Relaxed structures: C2/m Ni3Sn4(100) on Pnma BaH2(100)

3 cells of Ni3Sn4(100) on 2 of BaH2(100), with [010] along [010]; the film is strained by +2.1% and +0.3% in the plane and −0.9% along its normal. The learned potential PET-MAD placed the film on the substrate, for up to three pairs of terminations. DFT then relaxed up to 6 Å on each side of the interface, with the rest of the substrate held and the rest of the film rigid, and the same atoms of each slab alone.

The interface (24 Ba, 48 H, 18 Ni and 24 Sn atoms), relaxed in r2SCAN+rVV10:
114
Lattice="4.1273 0 0 0 15.6536 0 0 0 44.8" pbc="T T F"
H 3.101 5.334 6.946
H 3.101 13.16 6.946
H 3.101 0.617 7.285
H 3.101 8.444 7.285
Ba 1.039 6.835 7.878
Ba 1.039 14.662 7.878
Ba 3.099 3.038 8.218
Ba 3.099 10.865 8.218
H 1.033 4.38 8.864
H 1.033 12.206 8.864
H 1.034 1.414 9.522
H 1.034 9.241 9.522
H 3.096 6.381 9.999
H 3.096 14.208 9.999
H 3.097 3.36 10.801
H 3.097 11.187 10.801
Ba 1.035 4.818 11.434
Ba 1.035 12.645 11.434
Ba 3.097 0.873 11.516
Ba 3.097 8.7 11.516
H 1.032 7.278 12.195
H 1.032 15.105 12.195
H 1.032 2.487 12.979
H 1.032 10.314 12.979
H 3.095 5.339 13.376
H 3.095 13.166 13.376
H 3.095 0.549 14.159
H 3.095 8.376 14.159
Ba 1.032 6.934 14.796
Ba 1.032 14.761 14.796
Ba 3.095 3.02 14.932
Ba 3.095 10.847 14.932
H 1.032 4.462 15.569
H 1.032 12.289 15.569
H 1.032 1.426 16.352
H 1.032 9.253 16.352
H 3.095 6.401 16.749
H 3.095 14.228 16.749
H 3.095 3.365 17.533
H 3.095 11.191 17.533
Ba 1.032 4.806 18.169
Ba 1.032 12.633 18.169
Ba 3.095 0.893 18.305
Ba 3.095 8.72 18.305
H 1.032 7.278 18.942
H 1.032 15.105 18.942
H 1.032 2.487 19.725
H 1.032 10.314 19.725
H 3.095 5.339 20.122
H 3.095 13.166 20.122
H 3.095 0.549 20.906
H 3.095 8.376 20.906
Ba 1.032 14.747 21.471
Ba 3.096 3.05 21.643
Ba 1.033 6.947 21.62
Ba 3.097 10.835 21.687
H 1.033 12.303 22.237
H 1.032 4.453 22.322
H 1.035 1.412 23.004
H 1.035 9.257 23.209
H 3.098 14.236 23.45
H 3.099 6.364 23.61
H 3.096 3.318 24.243
H 3.1 11.362 24.205
Ba 3.101 0.855 24.843
Ba 1.036 12.785 24.84
Ba 1.032 4.621 25.008
Ba 3.102 8.916 25.279
H 1.04 7.109 25.818
H 1.039 10.467 25.976
H 1.038 1.955 26.08
H 1.038 15.334 26.17
Ni 1.039 0.858 27.198
Ni 1.042 6.619 27.293
Ni 1.041 11.123 27.378
Sn 3.104 12.424 28.028
Sn 3.104 2.102 28.183
Sn 3.106 7.316 28.356
Sn 1.042 4.462 28.872
Sn 1.041 14.8 29.081
Sn 1.042 9.497 29.202
Ni 1.041 12.172 29.7
Ni 1.041 1.73 29.766
Ni 1.042 6.934 29.904
Ni 3.105 13.689 30.401
Ni 3.105 3.266 30.472
Ni 3.106 8.476 30.647
Sn 3.105 0.602 31.01
Sn 3.106 5.785 31.031
Sn 3.105 11.076 31.009
Sn 1.041 2.937 32.133
Sn 1.042 13.346 32.137
Sn 1.042 8.126 32.248
Ni 3.105 4.314 33.022
Ni 3.105 9.531 33.022
Ni 3.105 14.749 33.022
Sn 1.043 0.463 33.877
Sn 1.043 5.681 33.877
Sn 1.043 10.899 33.877
Sn 3.108 2.823 35.057
Sn 3.108 8.041 35.057
Sn 3.108 13.259 35.057
Ni 3.106 0.188 35.469
Ni 3.106 5.406 35.469
Ni 3.106 10.624 35.469
Ni 1.042 1.717 36.215
Ni 1.042 6.935 36.215
Ni 1.042 12.153 36.215
Sn 1.042 4.289 36.965
Sn 1.042 9.507 36.965
Sn 1.042 14.724 36.965
Sn 3.104 1.263 37.9
Sn 3.104 6.481 37.9
Sn 3.104 11.699 37.9

The strained slab of C2/m Ni3Sn4(100) alone (18 Ni and 24 Sn atoms), relaxed in r2SCAN+rVV10:
42
Lattice="4.1273 0 0 0 15.6536 0 0 0 24" pbc="T T F"
Ni 1.048 0.96 6.806
Ni 1.035 6.171 6.801
Ni 1.038 11.398 6.805
Sn 3.111 2.19 7.384
Sn 3.102 7.399 7.393
Sn 3.104 12.624 7.389
Sn 1.047 4.34 8.421
Sn 1.044 9.558 8.419
Sn 1.042 14.776 8.423
Ni 1.049 1.756 9.173
Ni 1.049 6.98 9.17
Ni 1.051 12.192 9.174
Ni 3.109 3.269 9.789
Ni 3.111 8.486 9.794
Ni 3.111 13.705 9.793
Sn 3.11 0.627 10.311
Sn 3.112 5.844 10.311
Sn 3.112 11.061 10.31
Sn 1.046 2.939 11.495
Sn 1.047 8.155 11.496
Sn 1.047 13.374 11.496
Ni 3.11 4.325 12.312
Ni 3.11 9.542 12.312
Ni 3.11 14.76 12.312
Sn 1.048 0.474 13.167
Sn 1.048 5.692 13.167
Sn 1.048 10.909 13.167
Sn 3.113 2.834 14.347
Sn 3.113 8.052 14.347
Sn 3.113 13.27 14.347
Ni 3.111 0.199 14.759
Ni 3.111 5.417 14.759
Ni 3.111 10.635 14.759
Ni 1.047 1.728 15.505
Ni 1.047 6.946 15.505
Ni 1.047 12.164 15.505
Sn 1.047 4.3 16.255
Sn 1.047 9.518 16.255
Sn 1.047 14.735 16.255
Sn 3.11 1.274 17.19
Sn 3.11 6.492 17.19
Sn 3.11 11.71 17.19

The interface (24 Ba, 48 H, 18 Ni and 24 Sn atoms), relaxed in r2SCAN+rVV10:
114
Lattice="4.1273 0 0 0 15.6536 0 0 0 44.8" pbc="T T F"
H 3.101 5.334 6.919
H 3.101 13.16 6.919
H 3.101 0.617 7.258
H 3.101 8.444 7.258
Ba 1.039 6.835 7.851
Ba 1.039 14.662 7.851
Ba 3.099 3.038 8.191
Ba 3.099 10.865 8.191
H 1.033 4.38 8.837
H 1.033 12.206 8.837
H 1.034 1.414 9.495
H 1.034 9.241 9.495
H 3.096 6.381 9.972
H 3.096 14.208 9.972
H 3.097 3.36 10.774
H 3.097 11.187 10.774
Ba 1.035 4.818 11.407
Ba 1.035 12.645 11.407
Ba 3.097 0.873 11.489
Ba 3.097 8.7 11.489
H 1.032 7.278 12.168
H 1.032 15.105 12.168
H 1.032 2.487 12.952
H 1.032 10.314 12.952
H 3.095 5.339 13.349
H 3.095 13.166 13.349
H 3.095 0.549 14.133
H 3.095 8.376 14.133
Ba 1.032 6.934 14.769
Ba 1.032 14.761 14.769
Ba 3.095 3.02 14.905
Ba 3.095 10.847 14.905
H 1.032 4.462 15.541
H 1.032 12.289 15.541
H 1.032 1.426 16.325
H 1.032 9.253 16.325
H 3.095 6.401 16.722
H 3.095 14.228 16.722
H 3.095 3.365 17.506
H 3.095 11.191 17.506
Ba 1.032 4.806 18.142
Ba 1.032 12.633 18.142
Ba 3.095 0.893 18.278
Ba 3.095 8.72 18.278
H 1.032 7.278 18.915
H 1.032 15.105 18.915
H 1.032 2.487 19.698
H 1.032 10.314 19.698
H 3.095 5.339 20.095
H 3.095 13.166 20.095
H 3.095 0.549 20.879
H 3.095 8.376 20.879
Ba 3.097 10.861 21.534
Ba 1.033 14.768 21.547
Ba 1.033 6.965 21.563
Ba 3.097 3.024 21.677
H 1.033 12.233 21.968
H 1.034 4.517 22.341
H 1.035 1.562 23.012
H 1.039 9.314 23.194
H 3.098 13.852 23.242
H 3.101 6.451 23.686
H 3.098 11.133 24.1
H 3.1 3.325 24.346
Ba 1.033 12.493 24.516
H 1.039 14.968 24.494
Ba 3.104 0.674 24.954
Ba 1.035 4.743 24.978
Ba 3.11 8.867 25.171
H 1.048 7.318 25.715
H 1.043 2.245 25.786
H 1.048 10.156 26.32
Sn 1.055 2.164 27.637
Sn 1.055 7.297 27.64
Sn 1.062 12.672 27.805
Ni 1.055 10.021 27.884
Ni 1.057 4.789 28.274
Ni 1.058 15.29 28.284
Ni 3.12 1.148 28.835
Ni 3.119 6.353 28.83
Ni 3.123 11.564 28.938
Sn 3.119 8.984 29.148
Sn 3.12 3.736 29.224
Sn 3.123 14.222 29.311
Sn 1.058 11.206 30.503
Sn 1.057 0.844 30.579
Sn 1.056 6.053 30.569
Ni 3.12 2.232 31.311
Ni 3.12 7.459 31.273
Ni 3.122 12.645 31.32
Sn 1.057 3.609 32.146
Sn 1.056 8.817 32.144
Sn 1.057 14.03 32.144
Sn 3.122 0.679 33.307
Sn 3.122 5.897 33.307
Sn 3.122 11.115 33.307
Ni 3.119 3.302 33.813
Ni 3.119 8.52 33.813
Ni 3.119 13.738 33.813
Ni 1.058 4.773 34.565
Ni 1.058 9.991 34.565
Ni 1.058 15.209 34.565
Sn 1.058 2.186 35.105
Sn 1.058 7.404 35.105
Sn 1.058 12.622 35.105
Sn 3.124 4.372 36.309
Sn 3.124 9.59 36.309
Sn 3.124 14.808 36.309
Ni 1.058 0.61 36.967
Ni 1.058 5.828 36.967
Ni 1.058 11.045 36.967
Sn 3.122 1.8 37.854
Sn 3.122 7.017 37.854
Sn 3.122 12.235 37.854

The strained slab of C2/m Ni3Sn4(100) alone (18 Ni and 24 Sn atoms), relaxed in r2SCAN+rVV10:
42
Lattice="4.1273 0 0 0 15.6536 0 0 0 24" pbc="T T F"
Sn 1.059 2.102 6.929
Sn 1.059 7.32 6.929
Sn 1.059 12.538 6.929
Ni 1.059 4.811 7.574
Ni 1.059 10.03 7.574
Ni 1.059 15.247 7.574
Ni 3.122 1.101 8.238
Ni 3.122 6.319 8.237
Ni 3.122 11.537 8.237
Sn 3.123 3.706 8.498
Sn 3.123 8.924 8.498
Sn 3.123 14.142 8.499
Sn 1.059 0.833 9.867
Sn 1.059 6.051 9.867
Sn 1.059 11.268 9.867
Ni 3.122 2.23 10.628
Ni 3.122 7.448 10.628
Ni 3.122 12.666 10.628
Sn 1.058 3.619 11.452
Sn 1.058 8.837 11.452
Sn 1.058 14.055 11.452
Sn 3.123 0.685 12.625
Sn 3.123 5.903 12.625
Sn 3.123 11.121 12.625
Ni 3.12 3.308 13.132
Ni 3.12 8.525 13.132
Ni 3.12 13.743 13.132
Ni 1.058 4.779 13.883
Ni 1.058 9.996 13.883
Ni 1.058 15.214 13.883
Sn 1.059 2.192 14.423
Sn 1.059 7.41 14.423
Sn 1.059 12.628 14.423
Sn 3.124 4.378 15.627
Sn 3.124 9.595 15.627
Sn 3.124 14.813 15.627
Ni 1.059 0.615 16.285
Ni 1.059 5.833 16.285
Ni 1.059 11.051 16.285
Sn 3.122 1.805 17.173
Sn 3.122 7.023 17.173
Sn 3.122 12.241 17.173

The interface (24 Ba, 48 H, 18 Ni and 24 Sn atoms), relaxed in r2SCAN+rVV10:
114
Lattice="4.1273 0 0 0 15.6536 0 0 0 44.8" pbc="T T F"
H 3.101 5.334 6.95
H 3.101 13.16 6.95
H 3.101 0.617 7.289
H 3.101 8.444 7.289
Ba 1.039 6.835 7.883
Ba 1.039 14.662 7.883
Ba 3.099 3.038 8.222
Ba 3.099 10.865 8.222
H 1.033 4.38 8.868
H 1.033 12.206 8.868
H 1.034 1.414 9.526
H 1.034 9.241 9.526
H 3.096 6.381 10.003
H 3.096 14.208 10.003
H 3.097 3.36 10.805
H 3.097 11.187 10.805
Ba 1.035 4.818 11.439
Ba 1.035 12.645 11.439
Ba 3.097 0.873 11.521
Ba 3.097 8.7 11.521
H 1.032 7.278 12.199
H 1.032 15.105 12.199
H 1.032 2.487 12.983
H 1.032 10.314 12.983
H 3.095 5.339 13.38
H 3.095 13.166 13.38
H 3.095 0.549 14.164
H 3.095 8.376 14.164
Ba 1.032 6.934 14.8
Ba 1.032 14.761 14.8
Ba 3.095 3.02 14.936
Ba 3.095 10.847 14.936
H 1.032 4.462 15.573
H 1.032 12.289 15.573
H 1.032 1.426 16.356
H 1.032 9.253 16.356
H 3.095 6.401 16.753
H 3.095 14.228 16.753
H 3.095 3.365 17.537
H 3.095 11.191 17.537
Ba 1.032 4.806 18.174
Ba 1.032 12.633 18.174
Ba 3.095 0.893 18.309
Ba 3.095 8.72 18.309
H 1.032 7.278 18.946
H 1.032 15.105 18.946
H 1.032 2.487 19.729
H 1.032 10.314 19.729
H 3.095 5.339 20.127
H 3.095 13.166 20.127
H 3.095 0.549 20.91
H 3.095 8.376 20.91
Ba 3.117 3.046 21.638
Ba 1.033 6.96 21.597
Ba 3.014 10.85 21.625
Ba 1.044 14.724 21.554
H 0.957 12.2 22.115
H 1.056 4.515 22.348
H 1.078 1.593 22.941
H 3.069 13.937 23.197
H 0.984 9.208 23.293
H 3.154 6.409 23.695
H 2.793 11.08 24.197
H 3.161 3.321 24.275
H 1.103 14.988 24.466
Ba 3.2 0.712 24.691
Ba 0.681 12.544 24.662
Ba 1.088 4.673 24.973
Ba 3.179 8.795 25.249
H 1.262 2.132 25.821
H 1.208 7.3 25.769
H 0.409 10.47 26.747
Sn 1.515 1.669 27.61
Sn 1.579 6.892 27.646
Sn 2.246 12.288 27.554
Ni 0.068 10.854 28.196
Ni 3.618 0.414 28.403
Ni 3.67 5.634 28.355
Sn 1.658 4.162 29.024
Sn 1.982 9.445 29.03
Sn 1.623 14.625 29.13
Sn 3.833 12.333 30.238
Sn 3.858 7.154 30.33
Sn 3.762 1.927 30.362
Ni 3.764 4.509 30.676
Ni 3.943 9.722 30.7
Ni 3.747 14.947 30.749
Ni 1.714 3.049 31.599
Ni 1.797 8.268 31.589
Ni 1.733 13.459 31.594
Sn 1.707 0.386 32.086
Sn 1.745 5.612 32.062
Sn 1.801 10.84 32.057
Sn 3.814 3.354 33.241
Sn 3.814 8.572 33.241
Sn 3.814 13.79 33.241
Ni 1.752 1.972 34.038
Ni 1.752 7.19 34.038
Ni 1.752 12.408 34.038
Sn 3.816 0.6 34.85
Sn 3.816 5.818 34.85
Sn 3.816 11.036 34.85
Sn 1.754 3.396 36.19
Sn 1.754 8.614 36.19
Sn 1.754 13.832 36.19
Ni 1.752 0.807 36.447
Ni 1.752 6.025 36.447
Ni 1.752 11.243 36.447
Ni 3.818 4.519 37.103
Ni 3.818 9.737 37.103
Ni 3.818 14.955 37.103
Sn 3.817 1.817 37.862
Sn 3.817 7.035 37.862
Sn 3.817 12.253 37.862

The strained slab of C2/m Ni3Sn4(100) alone (18 Ni and 24 Sn atoms), relaxed in r2SCAN+rVV10:
42
Lattice="4.1273 0 0 0 15.6536 0 0 0 24" pbc="T T F"
Sn 1.75 1.608 6.86
Sn 1.75 6.826 6.86
Sn 1.75 12.044 6.86
Ni 3.814 0.391 7.702
Ni 3.814 5.609 7.702
Ni 3.814 10.826 7.702
Sn 1.75 4.119 8.383
Sn 1.751 9.337 8.383
Sn 1.75 14.555 8.383
Sn 3.814 1.923 9.612
Sn 3.815 7.141 9.612
Sn 3.814 12.359 9.612
Ni 3.814 4.504 10.044
Ni 3.814 9.722 10.044
Ni 3.814 14.94 10.044
Ni 1.751 3.045 10.898
Ni 1.751 8.263 10.898
Ni 1.751 13.481 10.898
Sn 1.751 0.395 11.373
Sn 1.751 5.613 11.373
Sn 1.751 10.831 11.373
Sn 3.814 3.354 12.552
Sn 3.814 8.572 12.552
Sn 3.814 13.79 12.552
Ni 1.752 1.972 13.35
Ni 1.752 7.19 13.35
Ni 1.752 12.408 13.35
Sn 3.817 0.6 14.162
Sn 3.817 5.818 14.162
Sn 3.817 11.036 14.162
Sn 1.755 3.396 15.502
Sn 1.755 8.614 15.502
Sn 1.755 13.832 15.502
Ni 1.753 0.807 15.758
Ni 1.753 6.025 15.758
Ni 1.753 11.243 15.758
Ni 3.818 4.519 16.415
Ni 3.818 9.737 16.415
Ni 3.818 14.955 16.415
Sn 3.818 1.817 17.174
Sn 3.818 7.035 17.174
Sn 3.818 12.253 17.174
